Relaxed structures from a DFT study of a Si dangling bond (backed by three O) near the interface of SiO2 on the polar faces of 4H-SiC

They can include metastable forms and reference structures, such as a clean host or a free molecule. Learned potentials proposed many of the starting structures, and made any amorphous part.

A reaction's end (C91FH9O64Si120), relaxed in r2SCAN:
285
Lattice="11.0972 0 0 -0.4268 11.089 0 -0.8096 0.6209 25.9901" pbc="T T T"
C 4.064 4.633 0.497
C 4.936 1.633 0.636
C 3.175 7.62 0.619
C 7.965 1.041 0.725
C 1.889 2.379 0.747
C 0.974 5.299 0.717
C 6.16 6.862 0.692
C 8.283 9.023 0.696
C 2.321 10.559 0.748
C 10.855 0.108 0.752
C 10.018 3.049 0.773
C 7.035 3.888 0.766
C 9.186 6.064 0.801
C 0.187 8.286 0.791
C 5.307 9.813 0.771
Si 3.629 2.894 1.223
Si 2.756 5.849 1.162
Si 6.599 2.172 1.338
Si 5.741 5.126 1.286
Si 7.859 7.319 1.344
Si 4.88 8.085 1.325
Si 1.898 8.817 1.332
Si 7.037 10.319 1.257
Si 1.462 0.659 1.368
Si 0.609 3.576 1.371
Si 8.741 4.314 1.377
Si -0.222 6.583 1.423
Si 9.988 9.497 1.368
Si 4.037 11.041 1.351
Si 9.637 1.362 1.482
C 2.753 5.84 3.115
C 1.471 0.666 3.249
C 6.597 2.148 3.225
C 3.622 2.895 3.151
C 5.731 5.109 3.185
C 7.878 7.316 3.224
C 4.88 8.069 3.207
C 1.908 8.802 3.221
C 10.003 9.518 3.249
C 7.037 10.309 3.179
C 4.037 11.033 3.23
C 9.604 1.385 3.318
C 0.621 3.606 3.25
C 8.738 4.353 3.25
C -0.22 6.569 3.276
Si 6.174 0.426 3.85
Si 3.187 1.175 3.846
Si 5.312 3.383 3.832
Si 2.343 4.122 3.811
Si 7.441 5.591 3.845
Si 4.45 6.338 3.814
Si 1.499 7.069 3.841
Si 6.594 8.569 3.826
Si 0.212 1.892 3.909
Si 8.301 2.629 3.879
Si 10.447 4.841 3.88
Si 9.584 7.801 3.878
Si 3.609 9.304 3.855
Si 0.621 10.024 3.87
Si 8.728 10.748 3.887
C 6.172 0.414 5.743
C 3.186 1.17 5.749
C 5.314 3.378 5.733
C 2.345 4.122 5.723
C 7.443 5.593 5.736
C 4.455 6.34 5.718
C 1.495 7.07 5.737
C 6.591 8.562 5.726
C 3.609 9.301 5.75
C 0.202 1.894 5.784
C 8.298 2.629 5.759
C 10.444 4.846 5.759
C 9.586 7.804 5.76
C 0.623 10.026 5.764
C 8.725 10.752 5.768
Si 1.483 0.666 6.394
Si 9.58 1.393 6.378
Si 6.587 2.135 6.369
Si 3.614 2.89 6.378
Si 0.641 3.626 6.373
Si 8.729 4.358 6.364
Si 5.731 5.108 6.353
Si 2.764 5.841 6.373
Si -0.215 6.575 6.364
Si 7.866 7.324 6.355
Si 4.886 8.064 6.363
Si 1.909 8.795 6.381
Si 10.012 9.529 6.39
Si 7.016 10.275 6.387
Si 4.039 11.023 6.382
C 9.577 1.39 8.25
C 8.731 4.356 8.242
C 5.727 5.11 8.237
C -0.212 6.58 8.24
C 7.862 7.33 8.231
C 1.48 0.669 8.283
C 6.582 2.126 8.252
C 3.614 2.884 8.277
C 0.645 3.627 8.251
C 2.76 5.84 8.272
C 4.887 8.062 8.259
C 1.908 8.795 8.272
C 10.011 9.534 8.274
C 7.014 10.278 8.279
C 4.035 11.019 8.279
Si 10.039 3.105 8.845
Si 6.993 3.857 8.833
Si 9.163 6.113 8.823
Si 7.874 0.916 8.91
Si 4.883 1.65 8.933
Si 1.91 2.4 8.918
Si 4.034 4.607 8.913
Si 1.054 5.345 8.906
Si 6.164 6.829 8.885
Si 3.189 7.564 8.912
Si 0.198 8.299 8.896
Si 8.296 9.045 8.899
Si 5.309 9.782 8.917
Si 2.332 10.521 8.909
Si -0.664 11.265 8.901
C 10.05 3.094 10.707
C 6.984 3.847 10.684
C 9.161 6.118 10.672
C 7.876 0.92 10.82
C 1.907 2.409 10.823
C 4.037 4.608 10.821
C 1.052 5.343 10.816
C 6.165 6.827 10.783
C 3.193 7.565 10.819
C 0.192 8.294 10.786
C 8.293 9.044 10.794
C 5.308 9.781 10.823
C 2.326 10.522 10.797
C -0.67 11.273 10.792
C 4.879 1.649 10.862
Si 8.731 4.353 11.103
Si 1.471 0.674 11.404
Si 9.584 1.424 11.448
Si 6.604 2.161 11.448
Si 5.77 5.09 11.391
Si -0.258 6.56 11.397
Si 7.881 7.297 11.389
Si 1.895 8.797 11.415
Si 10.011 9.541 11.393
Si 7.017 10.278 11.443
Si 3.599 2.9 11.497
Si 0.603 3.621 11.453
Si 2.764 5.842 11.457
Si 4.901 8.057 11.466
Si 4.02 10.996 11.477
C 8.736 4.337 12.827
C 1.473 0.676 13.259
C 5.813 5.076 13.274
C -0.286 6.532 13.3
C 7.899 7.269 13.286
C 1.875 8.794 13.289
C 10.012 9.557 13.261
C 7.016 10.279 13.334
C 9.579 1.45 13.424
C 6.618 2.173 13.379
C 0.562 3.626 13.405
C 2.782 5.857 13.367
C 4.918 8.05 13.411
C 4.016 10.977 13.399
C 3.58 2.919 13.46
Si 7.634 5.436 13.803
Si 9.594 7.814 13.849
Si 8.352 2.876 13.883
Si 10.193 4.791 13.854
Si 4.555 6.293 13.935
Si 1.419 7.072 13.901
Si 0.614 10.043 13.877
Si 8.727 10.776 13.932
Si 6.162 0.429 13.971
Si 3.159 1.145 13.96
Si 0.219 1.874 13.982
Si 5.346 3.405 13.961
Si 2.242 4.192 14.047
Si 6.662 8.524 13.97
Si 3.552 9.213 14.031
C 8.718 4.403 15.153
H 1.256 7.151 15.348
O 9.541 7.948 15.479
O 0.662 10.212 15.521
O 6.028 0.462 15.586
O 2.948 1.031 15.591
O 0.414 1.665 15.641
O 5.51 3.602 15.596
O 4.803 6.146 15.567
O 6.993 8.559 15.603
O 3.317 8.934 15.645
O 8.734 10.521 15.566
O 1.978 4.476 15.665
Si 8.491 9.009 16.138
Si 1.514 0.55 16.203
H 8.7 4.442 16.239
Si 5.173 4.882 16.528
H 10.386 1.73 17.089
Si 2.394 5.117 17.107
O 2.454 6.734 17.099
Si 3.067 8.242 17.107
Si 6.224 0.731 17.156
O 7.43 1.797 17.316
O 3.868 4.531 17.405
O 6.258 5.221 17.678
O 8.782 8.949 17.701
O 4.892 1.372 17.832
O 4.524 8.207 17.787
O 6.152 10.373 17.806
O 1.174 11.511 17.798
O 9.998 1.502 17.946
O 2.045 9.09 18.037
O 1.501 4.572 18.342
Si 8.598 2.143 18.38
O 8.738 3.765 18.513
Si 5.603 9.071 18.61
O 8.955 6.467 18.7
Si 8.395 7.976 18.93
Si 1.449 10.333 18.898
O 6.784 8.037 19.003
Si 4.542 2.121 19.237
O 2.991 2.582 19.292
Si 5.912 4.936 19.259
O 5.481 3.411 19.462
Si 8.718 5.064 19.483
O 0.047 10.001 19.626
Si 1.887 3.684 19.661
O 8.148 1.451 19.775
F 4.79 5.912 19.783
O 4.933 9.604 19.951
O 7.236 5.188 20.137
O 2.5 10.732 20.055
O 0.526 2.985 20.199
O 9.033 8.578 20.275
O 4.898 1.102 20.421
O 9.811 4.865 20.647
Si 3.994 10.641 20.748
Si 10.084 9.685 20.801
O 2.426 4.632 20.894
H 2.901 8.08 21.008
Si 8.673 1.164 21.272
Si -0.512 3.593 21.296
O 9.254 10.983 21.297
O 3.058 8.807 21.621
O 9.525 2.471 21.725
O 1.048 6.682 21.747
O -0.233 9.021 22.059
O 7.379 0.949 22.231
Si 1.643 5.23 22.184
H 3.689 8.486 22.281
O 4.591 10.622 22.278
O 0.404 4.205 22.511
Si 0.197 7.64 22.746
Si 5.653 11.539 23.08
O 9.969 6.796 23.192
O 2.532 5.524 23.507
O 5.233 1.587 23.825
O 1.136 7.913 24.047
O 8.834 4.461 24.091
O 4.102 3.704 24.215
O 3.934 8.176 24.249
O 9.769 2.03 24.311
O 5.081 5.995 24.303
O 6.667 8.264 24.266
O 2.394 10.113 24.338
O 8.73 10.361 24.328
O 6.194 10.695 24.342
O 0.009 11.241 24.321
O 2.631 1.58 24.356
Si 9.591 5.879 24.461
Si 3.679 5.178 24.605
Si 4.082 2.207 24.741
Si 5.328 7.513 24.822
Si 2.431 8.559 24.765
Si 7.329 9.677 24.836
Si 1.506 11.32 24.896
Si 9.641 11.623 24.877
Si 8.802 3.122 25.035
O 7.447 2.148 25.319
O -0.093 5.665 25.277
O 8.546 6.767 25.341
H 0.998 3.011 25.642
H 6.257 4.493 25.662
H -0.644 8.862 25.686
H 4.465 10.446 25.668

A reaction's end (C91FH9O64Si120), relaxed in r2SCAN:
285
Lattice="11.0972 0 0 -0.4268 11.089 0 -0.8096 0.6209 25.9901" pbc="T T T"
C 4.06 4.631 0.497
C 4.929 1.63 0.637
C 3.17 7.623 0.616
C 7.959 1.038 0.722
C 1.884 2.379 0.747
C 0.974 5.3 0.72
C 6.157 6.86 0.691
C 8.275 9.023 0.69
C 2.315 10.557 0.747
C 10.849 0.108 0.75
C 10.01 3.048 0.768
C 7.031 3.886 0.764
C 9.184 6.064 0.805
C 0.182 8.286 0.791
C 5.302 9.813 0.772
Si 3.624 2.894 1.223
Si 2.755 5.85 1.162
Si 6.594 2.171 1.334
Si 5.737 5.125 1.283
Si 7.853 7.318 1.341
Si 4.877 8.083 1.322
Si 1.895 8.815 1.331
Si 7.032 10.319 1.257
Si 1.457 0.658 1.366
Si 0.603 3.576 1.368
Si 8.736 4.313 1.375
Si -0.225 6.582 1.426
Si 9.982 9.496 1.364
Si 4.032 11.04 1.35
Si 9.631 1.363 1.479
C 2.751 5.841 3.117
C 1.467 0.665 3.248
C 6.593 2.148 3.224
C 3.619 2.895 3.153
C 0.618 3.606 3.249
C 8.735 4.353 3.25
C 5.728 5.108 3.185
C 7.875 7.316 3.224
C 4.878 8.069 3.207
C 1.905 8.802 3.221
C 9.999 9.518 3.247
C 7.033 10.309 3.179
C 4.034 11.033 3.231
C 9.601 1.385 3.316
C -0.221 6.569 3.279
Si 6.17 0.426 3.849
Si 3.184 1.175 3.845
Si 5.309 3.383 3.831
Si 2.34 4.123 3.81
Si 7.438 5.591 3.843
Si 4.449 6.338 3.814
Si 1.497 7.069 3.841
Si 6.591 8.568 3.825
Si 0.209 1.893 3.908
Si 8.298 2.63 3.877
Si 10.444 4.841 3.88
Si 9.581 7.802 3.878
Si 3.606 9.304 3.854
Si 0.618 10.023 3.868
Si 8.726 10.748 3.885
C 6.17 0.415 5.744
C 5.313 3.378 5.734
C 2.343 4.123 5.724
C 7.442 5.593 5.737
C 4.454 6.34 5.72
C 1.494 7.071 5.739
C 6.59 8.563 5.727
C 3.184 1.17 5.75
C 0.2 1.895 5.784
C 8.297 2.629 5.76
C 10.443 4.847 5.76
C 9.585 7.805 5.761
C 3.607 9.301 5.75
C 0.622 10.027 5.765
C 8.724 10.753 5.768
Si 1.481 0.667 6.394
Si 9.579 1.393 6.377
Si 6.586 2.136 6.369
Si 3.613 2.891 6.377
Si 0.64 3.626 6.373
Si 8.728 4.359 6.365
Si 5.73 5.109 6.353
Si 2.763 5.842 6.374
Si -0.216 6.576 6.364
Si 7.865 7.325 6.355
Si 4.885 8.065 6.363
Si 1.907 8.796 6.381
Si 10.01 9.53 6.39
Si 7.015 10.276 6.386
Si 4.037 11.024 6.381
C 8.731 4.357 8.244
C 5.727 5.111 8.238
C -0.212 6.581 8.242
C 7.863 7.332 8.233
C 1.479 0.67 8.286
C 9.578 1.391 8.252
C 6.582 2.127 8.254
C 3.614 2.886 8.279
C 0.645 3.628 8.253
C 2.76 5.841 8.274
C 4.887 8.063 8.26
C 1.907 8.797 8.273
C 10.012 9.535 8.276
C 7.015 10.28 8.28
C 4.035 11.021 8.28
Si 10.04 3.106 8.847
Si 6.993 3.858 8.834
Si 9.163 6.114 8.824
Si 7.875 0.918 8.91
Si 4.883 1.652 8.934
Si 1.911 2.401 8.92
Si 4.034 4.608 8.914
Si 1.053 5.346 8.907
Si 6.165 6.831 8.884
Si 3.189 7.565 8.912
Si 0.198 8.301 8.897
Si 8.297 9.046 8.899
Si 5.309 9.784 8.916
Si 2.332 10.523 8.91
Si -0.664 11.266 8.904
C 10.051 3.096 10.71
C 6.985 3.849 10.687
C 9.162 6.12 10.675
C 7.878 0.923 10.823
C 1.908 2.41 10.829
C 4.038 4.61 10.823
C 1.052 5.343 10.819
C 6.167 6.83 10.784
C 3.193 7.568 10.82
C 0.193 8.296 10.789
C 8.296 9.045 10.796
C 5.31 9.784 10.823
C 2.327 10.524 10.8
C -0.668 11.274 10.797
C 4.88 1.651 10.865
Si 8.733 4.355 11.105
Si 1.472 0.675 11.409
Si 6.606 2.164 11.45
Si 5.771 5.093 11.391
Si -0.257 6.562 11.399
Si 7.882 7.3 11.39
Si 1.896 8.799 11.417
Si 10.013 9.543 11.397
Si 7.021 10.28 11.44
Si 9.587 1.426 11.452
Si 3.601 2.902 11.501
Si 0.604 3.622 11.457
Si 2.765 5.844 11.457
Si 4.902 8.06 11.463
Si 4.022 10.999 11.476
C 8.739 4.339 12.83
C 1.477 0.677 13.268
C 5.816 5.08 13.273
C -0.285 6.535 13.304
C 7.9 7.272 13.29
C 1.876 8.796 13.292
C 10.015 9.559 13.269
C 7.021 10.28 13.331
C 9.585 1.453 13.434
C 6.62 2.175 13.385
C 0.565 3.626 13.414
C 2.783 5.859 13.367
C 4.919 8.054 13.408
C 4.019 10.981 13.399
C 3.584 2.922 13.468
Si 7.636 5.439 13.804
Si 8.356 2.879 13.887
Si 10.196 4.793 13.858
Si 4.555 6.298 13.93
Si 1.421 7.074 13.903
Si 9.596 7.816 13.855
Si 0.617 10.045 13.888
Si 8.729 10.779 13.934
Si 6.168 0.427 13.964
Si 3.164 1.147 13.964
Si 0.226 1.874 13.996
Si 5.351 3.412 13.966
Si 6.66 8.528 13.967
Si 3.554 9.216 14.029
Si 2.245 4.196 14.052
C 8.719 4.408 15.155
H 1.259 7.152 15.35
O 9.536 7.949 15.488
O 0.668 10.21 15.537
O 6.057 0.429 15.583
O 2.959 1.024 15.597
O 5.53 3.623 15.6
O 4.8 6.161 15.562
O 6.985 8.569 15.604
O 3.315 8.943 15.644
O 8.733 10.524 15.569
O 0.43 1.658 15.66
O 1.985 4.483 15.669
Si 8.484 9.012 16.135
Si 1.532 0.543 16.224
H 8.7 4.448 16.241
Si 5.187 4.907 16.526
Si 6.213 0.765 17.14
H 10.39 1.73 17.084
Si 2.403 5.126 17.109
O 2.463 6.742 17.099
Si 3.086 8.243 17.104
O 7.434 1.807 17.307
O 3.879 4.54 17.399
O 4.868 1.461 17.731
O 6.266 5.281 17.673
O 4.565 8.208 17.743
O 8.743 8.96 17.706
O 1.226 11.498 17.825
O 10 1.508 17.943
O 6.092 10.437 17.883
O 2.102 9.098 18.066
O 1.503 4.58 18.339
Si 8.6 2.147 18.375
O 8.733 3.773 18.5
Si 5.578 9.089 18.619
O 8.917 6.478 18.701
Si 8.382 7.994 18.943
Si 1.477 10.315 18.934
Si 4.533 2.203 19.138
O 6.768 8.08 19.063
O 2.972 2.582 19.281
Si 5.869 5.019 19.254
O 5.459 3.48 19.401
Si 8.715 5.064 19.471
O 0.057 9.999 19.626
Si 1.868 3.691 19.662
O 8.144 1.463 19.769
O 4.725 5.981 19.85
O 4.827 9.525 19.971
O 7.229 5.18 20.149
O 0.501 2.99 20.188
H 5.007 6.808 20.247
O 2.492 10.659 20.171
O 4.968 1.14 20.267
O 9.047 8.578 20.278
O 9.787 4.863 20.649
Si 4.047 10.752 20.667
Si 10.094 9.691 20.806
O 2.408 4.609 20.904
Si 8.654 1.159 21.271
Si -0.528 3.591 21.302
O 9.256 10.989 21.282
O 9.505 2.468 21.726
H 6.917 4.331 21.685
O 1.048 6.688 21.749
O -0.22 9.03 22.06
O 7.347 0.873 22.194
Si 1.638 5.235 22.185
O 4.512 10.654 22.214
F 6.624 3.765 22.372
O 0.386 4.213 22.507
Si 0.2 7.641 22.748
Si 5.615 11.511 23.062
O 9.966 6.809 23.197
O 2.517 5.507 23.516
O 5.203 1.543 23.833
O 1.149 7.922 24.034
O 8.858 4.468 24.092
O 4.102 3.695 24.22
O 9.76 2.029 24.305
O 5.072 5.992 24.301
O 3.941 8.19 24.258
O 6.68 8.236 24.268
O 2.388 10.12 24.326
O 8.705 10.373 24.321
O 6.152 10.639 24.301
O -0.005 11.232 24.322
O 2.609 1.588 24.361
Si 9.601 5.885 24.467
Si 3.677 5.171 24.601
Si 4.068 2.2 24.742
Si 5.32 7.511 24.814
Si 2.445 8.564 24.757
Si 7.315 9.664 24.826
Si 1.494 11.319 24.894
Si 9.628 11.624 24.876
Si 8.79 3.124 25.025
O 7.439 2.139 25.312
O -0.081 5.677 25.278
O 8.557 6.77 25.347
H 0.994 3.011 25.642
H 6.251 4.492 25.658
H -0.647 8.859 25.686
H 4.459 10.446 25.67

A reaction's end (C91FH9O64Si120), relaxed in r2SCAN:
285
Lattice="11.0972 0 0 -0.4268 11.089 0 -0.8096 0.6209 25.9901" pbc="T T T"
C 4.059 4.632 0.503
C 4.928 1.635 0.645
C 3.17 7.628 0.62
C 7.956 1.043 0.727
C 0.977 5.307 0.73
C 6.156 6.862 0.694
C 8.274 9.027 0.696
C 10.846 0.113 0.753
C 1.881 2.384 0.752
C 10.006 3.053 0.764
C 7.03 3.891 0.77
C 9.186 6.069 0.809
C 0.182 8.291 0.796
C 5.3 9.817 0.779
C 2.313 10.563 0.752
Si 3.62 2.897 1.232
Si 2.755 5.857 1.17
Si 6.594 2.176 1.343
Si 5.738 5.13 1.29
Si 7.853 7.322 1.345
Si 4.876 8.087 1.328
Si 1.893 8.821 1.336
Si 7.031 10.323 1.262
Si 1.453 0.663 1.372
Si 0.598 3.581 1.37
Si 8.737 4.318 1.379
Si -0.225 6.588 1.433
Si 9.98 9.501 1.369
Si 4.029 11.042 1.358
Si 9.629 1.369 1.479
C 2.752 5.845 3.123
C 6.591 2.153 3.23
C 3.617 2.899 3.158
C 5.727 5.112 3.19
C 7.874 7.32 3.228
C 4.877 8.073 3.212
C 1.904 8.807 3.225
C 7.032 10.313 3.184
C 4.032 11.037 3.236
C 1.465 0.67 3.253
C 9.599 1.39 3.318
C 0.615 3.611 3.252
C 8.734 4.358 3.254
C -0.222 6.574 3.286
C 9.998 9.523 3.251
Si 5.307 3.388 3.837
Si 2.337 4.127 3.814
Si 7.437 5.595 3.848
Si 4.448 6.342 3.82
Si 1.496 7.074 3.847
Si 6.591 8.573 3.83
Si 6.169 0.43 3.855
Si 3.181 1.179 3.851
Si 0.206 1.897 3.912
Si 8.297 2.634 3.882
Si 10.443 4.845 3.885
Si 9.58 7.806 3.883
Si 3.605 9.308 3.86
Si 0.617 10.028 3.873
Si 8.724 10.754 3.889
C 6.168 0.419 5.749
C 5.311 3.382 5.739
C 2.341 4.127 5.728
C 7.441 5.597 5.741
C 4.453 6.345 5.725
C 1.492 7.075 5.744
C 6.589 8.567 5.731
C 3.182 1.174 5.755
C 0.199 1.899 5.788
C 8.295 2.633 5.764
C 10.441 4.851 5.765
C 9.583 7.809 5.766
C 3.606 9.305 5.755
C 0.62 10.031 5.769
C 8.723 10.757 5.772
Si 1.479 0.671 6.399
Si 9.577 1.397 6.382
Si 6.584 2.139 6.374
Si 3.611 2.895 6.382
Si 0.638 3.63 6.377
Si 8.726 4.362 6.37
Si 5.729 5.112 6.358
Si 2.761 5.846 6.379
Si -0.218 6.58 6.368
Si 7.863 7.329 6.36
Si 4.884 8.069 6.368
Si 1.906 8.8 6.386
Si 10.009 9.534 6.395
Si 7.014 10.28 6.391
Si 4.035 11.028 6.386
C 8.73 4.361 8.248
C 5.726 5.115 8.243
C -0.214 6.585 8.246
C 7.861 7.335 8.237
C 1.478 0.674 8.29
C 9.576 1.395 8.256
C 6.58 2.13 8.258
C 3.612 2.889 8.283
C 0.643 3.631 8.257
C 2.758 5.845 8.278
C 4.886 8.067 8.264
C 1.906 8.8 8.278
C 10.01 9.539 8.28
C 7.013 10.283 8.284
C 4.034 11.024 8.284
Si 6.992 3.861 8.839
Si 9.161 6.117 8.829
Si 7.873 0.921 8.915
Si 4.881 1.656 8.938
Si 1.909 2.405 8.924
Si 10.038 3.11 8.852
Si 4.032 4.612 8.918
Si 1.052 5.35 8.911
Si 6.163 6.835 8.889
Si 3.187 7.569 8.917
Si 0.196 8.305 8.902
Si 8.295 9.049 8.904
Si 5.308 9.788 8.921
Si 2.33 10.527 8.916
Si -0.665 11.27 8.909
C 10.049 3.099 10.714
C 6.984 3.852 10.691
C 9.16 6.123 10.679
C 7.877 0.926 10.828
C 1.906 2.413 10.832
C 4.036 4.613 10.827
C 1.05 5.346 10.822
C 6.165 6.833 10.788
C 3.191 7.571 10.824
C 0.192 8.299 10.793
C 8.294 9.049 10.8
C 5.308 9.788 10.827
C 2.325 10.528 10.805
C -0.669 11.278 10.802
C 4.879 1.654 10.869
Si 8.731 4.358 11.11
Si 1.471 0.679 11.414
Si 5.77 5.096 11.395
Si -0.259 6.565 11.403
Si 7.88 7.303 11.395
Si 1.895 8.803 11.423
Si 10.012 9.546 11.403
Si 7.019 10.283 11.446
Si 9.586 1.429 11.457
Si 6.605 2.167 11.455
Si 3.599 2.905 11.504
Si 0.602 3.625 11.461
Si 2.762 5.847 11.46
Si 4.9 8.064 11.467
Si 4.02 11.002 11.482
C 8.737 4.342 12.834
C 1.475 0.681 13.272
C 5.813 5.083 13.277
C -0.287 6.537 13.307
C 7.899 7.274 13.293
C 1.876 8.8 13.298
C 10.015 9.562 13.274
C 7.019 10.283 13.336
C 9.583 1.456 13.438
C 6.619 2.178 13.389
C 0.563 3.629 13.416
C 2.78 5.862 13.368
C 4.918 8.058 13.412
C 4.018 10.983 13.405
C 3.581 2.925 13.469
Si 7.634 5.442 13.809
Si 8.354 2.882 13.892
Si 10.194 4.796 13.862
Si 4.551 6.302 13.929
Si 1.419 7.077 13.906
Si 9.595 7.819 13.858
Si 0.617 10.049 13.894
Si 8.728 10.781 13.94
Si 6.167 0.43 13.972
Si 3.162 1.15 13.969
Si 0.224 1.877 14.002
Si 5.347 3.414 13.968
Si 6.661 8.53 13.974
Si 3.554 9.219 14.037
Si 2.243 4.199 14.053
C 8.717 4.41 15.16
H 1.258 7.153 15.354
O 9.538 7.952 15.49
O 0.67 10.216 15.541
O 6.052 0.434 15.589
O 2.958 1.031 15.601
O 5.518 3.624 15.602
O 4.788 6.164 15.561
O 6.989 8.569 15.609
O 8.733 10.526 15.574
O 0.429 1.664 15.664
O 1.982 4.484 15.67
O 3.322 8.941 15.652
Si 8.487 9.015 16.143
Si 1.532 0.549 16.23
H 8.698 4.45 16.246
Si 5.173 4.91 16.522
H 10.39 1.75 17.099
Si 2.394 5.13 17.11
O 2.45 6.745 17.103
Si 3.088 8.242 17.113
Si 6.218 0.744 17.152
O 7.437 1.791 17.317
O 3.873 4.55 17.407
O 6.26 5.289 17.661
O 8.763 8.964 17.71
O 4.878 1.444 17.757
O 4.558 8.184 17.765
O 1.228 11.507 17.83
O 6.092 10.405 17.872
O 10.005 1.53 17.96
O 2.102 9.105 18.065
O 1.497 4.582 18.341
Si 8.594 2.149 18.39
O 8.707 3.776 18.519
Si 5.582 9.063 18.636
O 8.951 6.481 18.7
Si 8.396 7.992 18.944
Si 1.482 10.321 18.936
O 6.786 8.066 19.049
Si 4.543 2.201 19.155
Si 5.903 5.006 19.237
O 2.982 2.593 19.284
O 5.474 3.479 19.41
Si 8.709 5.078 19.482
O 0.062 10.002 19.625
Si 1.872 3.695 19.662
O 8.14 1.453 19.778
F 4.783 5.969 19.773
O 4.844 9.551 19.972
O 7.224 5.239 20.134
O 0.508 2.995 20.194
O 2.497 10.665 20.172
O 4.959 1.158 20.306
O 9.055 8.579 20.282
O 9.782 4.862 20.66
Si 4.051 10.754 20.676
Si -0.997 9.694 20.806
O 2.425 4.622 20.898
Si 8.653 1.151 21.278
Si -0.532 3.589 21.303
O 9.269 10.992 21.286
O 9.507 2.462 21.729
O 1.058 6.689 21.753
O -0.205 9.037 22.059
O 7.355 0.824 22.199
H 6.924 4.439 22.175
Si 1.64 5.234 22.182
O 4.505 10.643 22.227
O 0.393 4.212 22.502
O 6.664 3.622 22.61
Si 0.211 7.649 22.747
H 5.785 3.788 22.968
Si 5.614 11.497 23.067
O 9.978 6.822 23.203
O 2.518 5.482 23.521
O 5.189 1.53 23.835
O 1.162 7.928 24.033
O 8.89 4.484 24.096
O 4.147 3.7 24.221
O 9.739 2.029 24.305
O 5.066 5.995 24.301
O 3.943 8.198 24.265
O 6.683 8.236 24.274
O 2.389 10.134 24.334
O 8.705 10.372 24.327
O 6.146 10.639 24.32
O -0.008 11.247 24.325
O 2.601 1.608 24.372
Si 9.62 5.9 24.475
Si 3.672 5.172 24.616
Si 4.069 2.196 24.756
Si 5.32 7.517 24.817
Si 2.449 8.577 24.762
Si 7.315 9.665 24.833
Si 1.49 11.331 24.9
Si 9.622 11.63 24.878
Si 8.771 3.133 25.014
O 7.42 2.15 25.317
O -0.063 5.695 25.285
O 8.568 6.779 25.353
H 0.991 3.015 25.647
H 6.255 4.496 25.666
H -0.648 8.863 25.691
H 4.458 10.45 25.677
